Relaxed structures: I4/mmm VNi3(101) on Pnma PtSi(011)

8 cells of VNi3(101) on 3 of PtSi(011), with [11-1] along [11-1]; the film is strained by +4.2% and +1.6% in the plane and −2.4% along its normal. The learned potential PET-MAD placed the film on the substrate, for up to three pairs of terminations. DFT then relaxed up to 6 Å on each side of the interface, with the rest of the substrate held and the rest of the film rigid, and the same atoms of each slab alone.

The interface (96 Ni, 48 Pt, 48 Si and 32 V atoms), relaxed in r2SCAN+rVV10:
224
Lattice="5.6106 6.9418 0 -11.2212 6.9418 0 0 0 38.4" pbc="T T F"
Si -0.97 3.049 7.582
Si -7.446 6.523 7.587
Si -1.835 6.523 7.587
Si 3.776 6.523 7.587
Si -6.581 9.991 7.582
Si -0.97 9.991 7.582
Pt -5.614 5.12 8.399
Pt -0.003 5.12 8.399
Pt -8.42 8.592 8.396
Pt -2.809 8.592 8.396
Pt 2.801 8.592 8.396
Pt -5.614 12.062 8.399
Pt -0.045 1.035 8.634
Pt -2.765 4.506 8.629
Pt 2.845 4.506 8.629
Pt -5.656 7.977 8.634
Pt -0.045 7.977 8.634
Pt -2.765 11.448 8.629
Si -4.596 3.086 9.36
Si 1.015 3.086 9.36
Si -9.436 6.558 9.364
Si -3.825 6.558 9.364
Si 1.786 6.558 9.364
Si -4.596 10.027 9.36
Si -1.773 1.318 10.512
Si -6.643 4.788 10.515
Si -1.032 4.788 10.515
Si -7.383 8.26 10.512
Si -1.773 8.26 10.512
Si -6.643 11.73 10.515
Pt -2.805 3.368 11.382
Pt -5.612 6.839 11.385
Pt -0.002 6.839 11.385
Pt -8.416 10.31 11.382
Pt -2.805 10.31 11.382
Pt -5.612 13.781 11.385
Pt 0.022 2.785 11.646
Pt -8.439 6.256 11.644
Pt -2.829 6.256 11.644
Pt 2.782 6.256 11.644
Pt -5.589 9.727 11.646
Pt 0.022 9.727 11.646
Si -4.616 4.842 12.52
Si 0.995 4.842 12.52
Si -9.411 8.313 12.52
Si -3.8 8.313 12.52
Si 1.81 8.313 12.52
Si -4.616 11.784 12.52
Si -1.711 3.09 13.602
Si -6.637 6.601 13.577
Si -0.986 6.561 13.57
Si -7.425 10.033 13.623
Si -1.825 10.032 13.557
Si 4.682 6.602 13.668
Pt -2.797 5.179 14.381
Pt -0.011 8.652 14.366
Pt -2.81 12.081 14.38
Pt -5.669 8.622 14.509
Pt -5.617 4.612 14.646
Pt 0.078 4.603 14.605
Pt 2.92 5.123 14.618
Pt 2.825 8.01 14.648
Pt -0.032 1.655 14.732
Pt -8.482 8.007 14.712
Pt -2.841 8.056 14.697
Pt -5.563 11.536 14.762
Si -3.763 3.167 15.412
Si 1.092 6.623 15.532
Si -4.582 6.62 15.635
Si 1.916 3.106 15.742
Si -3.817 10.091 15.668
Si -10.264 6.596 15.857
Si -7.413 4.8 16.558
Si -1.114 8.296 16.573
Si -1.946 4.906 16.711
Si -6.644 8.271 16.789
Si 3.856 4.786 16.938
Pt 0.021 3.531 17.101
Pt 0.054 10.296 17.116
Si -0.866 1.252 17.205
Pt -8.402 6.808 17.386
Pt -2.876 6.979 17.387
Pt -5.528 10.286 17.415
Pt -2.85 2.861 17.549
Pt -0.064 6.357 17.537
Pt 2.762 6.867 17.552
Pt -5.565 6.212 17.768
Pt -2.715 9.841 17.805
Pt -8.391 9.63 17.995
Pt -5.504 13.094 18.155
Si 0.801 8.393 18.46
Si 1.56 4.795 18.57
Si -4.709 8.419 18.835
Si -4.275 4.283 19.018
Si -7.795 5.039 19.064
Ni -0.89 2.645 19.17
Ni 3.669 4.73 19.375
Ni -7.117 7.295 19.621
Ni -0.773 9.852 19.625
Si 0.584 1.012 19.692
Ni -0.337 5.211 19.735
Ni -3.648 6.352 19.696
Ni -4.273 10.793 19.669
Ni 2.564 8.772 19.805
Ni -6.4 9.545 20.247
Ni 1.223 3.255 20.304
Ni -9.313 6.149 20.342
Ni -2.997 8.645 20.349
Ni -2.448 4.215 20.435
Ni -5.876 5.2 20.396
Ni 4.054 6.921 20.372
Ni 0.383 7.638 20.475
V 1.775 5.687 21.049
V -1.744 6.553 21.111
V -8.548 8.404 21.091
V -5.839 11.885 21.076
V -4.562 3.011 21.218
V -5.225 7.487 21.172
V -2.408 10.876 21.252
V -1.059 2.241 21.358
Ni -8.037 10.693 21.768
Ni -3.93 5.408 21.947
Ni -7.403 6.324 21.924
Ni -10.852 7.212 21.929
Ni -1.105 8.885 21.922
Ni -4.58 9.79 21.917
Ni -0.386 4.502 21.959
Ni 2.397 7.942 21.994
Ni 3.784 6.029 22.634
Ni -3.256 7.76 22.646
Ni -6.749 8.674 22.628
Ni 1.015 2.57 22.658
Ni -2.604 3.398 22.714
Ni -6.066 4.295 22.681
Ni 0.234 6.841 22.704
Ni -3.964 12.125 22.656
Ni 1.611 4.868 23.363
Ni -1.95 5.721 23.403
Ni -5.454 6.612 23.412
Ni -8.931 7.489 23.405
Ni 0.845 9.177 23.442
Ni -2.646 10.064 23.437
Ni -6.142 10.96 23.378
Ni -1.234 1.358 23.479
V -0.605 3.672 24.192
V -4.147 4.556 24.205
V -7.641 5.427 24.176
V 2.184 7.12 24.205
V -1.332 7.999 24.18
V -4.824 8.892 24.173
V -8.318 9.776 24.154
V -5.529 13.219 24.192
Ni 0.693 1.629 24.946
Ni -2.813 2.497 24.946
Ni 3.499 5.1 24.946
Ni -0.008 5.968 24.946
Ni -3.514 6.835 24.946
Ni -7.021 7.703 24.946
Ni -0.709 10.306 24.946
Ni -4.216 11.174 24.946
Ni 1.325 3.967 25.703
Ni -2.182 4.835 25.703
Ni -5.689 5.703 25.703
Ni -9.195 6.57 25.703
Ni 4.13 7.438 25.703
Ni 0.623 8.306 25.703
Ni -2.883 9.174 25.703
Ni -6.39 10.041 25.703
Ni -0.863 2.799 26.441
Ni -4.37 3.667 26.441
Ni 1.942 6.27 26.441
Ni -1.564 7.138 26.441
Ni -5.071 8.006 26.441
Ni -8.578 8.873 26.441
Ni -2.266 11.477 26.441
Ni -5.772 12.344 26.441
V 0.453 0.741 27.188
V 3.259 4.212 27.188
V -0.248 5.079 27.188
V -3.755 5.947 27.188
V -7.261 6.815 27.188
V 2.557 8.55 27.188
V -0.949 9.418 27.188
V -4.456 10.286 27.188
Ni 1.07 3.047 27.971
Ni -2.437 3.914 27.971
Ni -5.944 4.782 27.971
Ni 3.875 6.518 27.971
Ni 0.368 7.385 27.971
Ni -3.138 8.253 27.971
Ni -6.645 9.121 27.971
Ni -3.84 12.592 27.971
Ni -1.099 1.914 28.706
Ni 1.706 5.385 28.706
Ni -1.801 6.252 28.706
Ni -5.307 7.12 28.706
Ni -8.814 7.988 28.706
Ni 1.005 9.723 28.706
Ni -2.502 10.591 28.706
Ni -6.009 11.459 28.706
Ni -0.495 4.196 29.521
Ni -4.001 5.064 29.521
Ni -7.508 5.931 29.521
Ni 2.311 7.667 29.521
Ni -1.196 8.535 29.521
Ni -4.703 9.402 29.521
Ni -8.209 10.27 29.521
Ni -5.404 13.741 29.521
V 0.839 2.187 30.167
V -2.667 3.055 30.167
V -6.174 3.923 30.167
V 3.644 5.658 30.167
V 0.138 6.526 30.167
V -3.369 7.394 30.167
V -6.876 8.261 30.167
V -4.07 11.732 30.167
Ni -1.335 1.105 30.887
Ni 1.47 4.576 30.887
Ni -2.037 5.444 30.887
Ni -5.543 6.311 30.887
Ni -9.05 7.179 30.887
Ni 0.769 8.915 30.887
Ni -2.738 9.782 30.887
Ni -6.245 10.65 30.887

The strained slab of I4/mmm VNi3(101) alone (96 Ni and 32 V atoms), relaxed in r2SCAN+rVV10:
128
Lattice="5.6106 6.9418 0 -11.2212 6.9418 0 0 0 25.6" pbc="T T F"
Ni 0.57 1.045 7.211
Ni -2.934 1.912 7.21
Ni 3.377 4.514 7.21
Ni -0.129 5.383 7.21
Ni -3.637 6.252 7.211
Ni -7.141 7.117 7.21
Ni -0.83 9.721 7.21
Ni -4.338 10.59 7.211
Ni 1.207 3.343 7.938
Ni -2.3 4.212 7.938
Ni -5.806 5.078 7.938
Ni -9.313 5.948 7.939
Ni 4.011 6.813 7.938
Ni 0.506 7.682 7.938
Ni -3.001 8.55 7.939
Ni -6.508 9.417 7.938
V -0.977 2.209 8.555
V -4.483 3.077 8.555
V 1.829 5.679 8.554
V -1.677 6.548 8.554
V -5.185 7.416 8.555
V -8.689 8.284 8.554
V -2.378 10.887 8.554
V -5.886 11.754 8.554
Ni -0.367 4.481 9.421
Ni -3.874 5.349 9.421
Ni -7.38 6.217 9.421
Ni -10.887 7.084 9.421
Ni 2.439 7.952 9.421
Ni -1.068 8.82 9.421
Ni -4.575 9.687 9.421
Ni -8.081 10.555 9.421
Ni 0.964 2.486 10.159
Ni -2.543 3.353 10.16
Ni -6.049 4.221 10.16
Ni 3.769 5.957 10.16
Ni 0.263 6.824 10.16
Ni -3.244 7.692 10.159
Ni -6.751 8.56 10.16
Ni -3.945 12.03 10.159
Ni -1.214 1.344 10.876
Ni 1.591 4.814 10.876
Ni -1.916 5.682 10.876
Ni -5.422 6.55 10.876
Ni -8.929 7.418 10.876
Ni 0.89 9.153 10.876
Ni -2.617 10.021 10.876
Ni -6.123 10.889 10.876
V -0.604 3.619 11.639
V -4.111 4.486 11.64
V -7.618 5.354 11.639
V 2.201 7.09 11.639
V -1.306 7.957 11.639
V -4.812 8.825 11.639
V -8.319 9.693 11.639
V -5.513 13.164 11.639
Ni 0.709 1.566 12.416
Ni -2.798 2.434 12.416
Ni 3.514 5.037 12.416
Ni 0.007 5.905 12.416
Ni -3.499 6.772 12.416
Ni -7.006 7.64 12.416
Ni -0.694 10.243 12.416
Ni -4.201 11.111 12.416
Ni 1.34 3.904 13.173
Ni -2.167 4.772 13.173
Ni -5.673 5.639 13.173
Ni -9.18 6.507 13.173
Ni 4.145 7.375 13.173
Ni 0.639 8.243 13.173
Ni -2.868 9.11 13.173
Ni -6.375 9.978 13.173
Ni -0.848 2.736 13.911
Ni -4.354 3.604 13.911
Ni 1.958 6.207 13.911
Ni -1.549 7.075 13.911
Ni -5.056 7.943 13.911
Ni -8.562 8.81 13.911
Ni -2.25 11.414 13.911
Ni -5.757 12.281 13.911
V 0.469 0.678 14.658
V 3.274 4.149 14.658
V -0.233 5.016 14.658
V -3.74 5.884 14.658
V -7.246 6.752 14.658
V 2.573 8.487 14.658
V -0.934 9.355 14.658
V -4.441 10.223 14.658
Ni 1.085 2.983 15.441
Ni -2.422 3.851 15.441
Ni -5.928 4.719 15.441
Ni 3.89 6.454 15.441
Ni 0.384 7.322 15.441
Ni -3.123 8.19 15.441
Ni -6.63 9.058 15.441
Ni -3.824 12.528 15.441
Ni -1.084 1.851 16.177
Ni 1.721 5.322 16.177
Ni -1.786 6.189 16.177
Ni -5.292 7.057 16.177
Ni -8.799 7.925 16.177
Ni 1.02 9.66 16.177
Ni -2.487 10.528 16.177
Ni -5.993 11.396 16.177
Ni -0.479 4.133 16.991
Ni -3.986 5.001 16.991
Ni -7.493 5.868 16.991
Ni 2.326 7.604 16.991
Ni -1.181 8.472 16.991
Ni -4.687 9.339 16.991
Ni -8.194 10.207 16.991
Ni -5.389 13.678 16.991
V 0.854 2.124 17.637
V -2.652 2.992 17.637
V -6.159 3.86 17.637
V 3.66 5.595 17.637
V 0.153 6.463 17.637
V -3.354 7.331 17.637
V -6.86 8.198 17.637
V -4.055 11.669 17.637
Ni -1.32 1.042 18.358
Ni 1.485 4.513 18.358
Ni -2.022 5.38 18.358
Ni -5.528 6.248 18.358
Ni -9.035 7.116 18.358
Ni 0.784 8.851 18.358
Ni -2.723 9.719 18.358
Ni -6.23 10.587 18.358
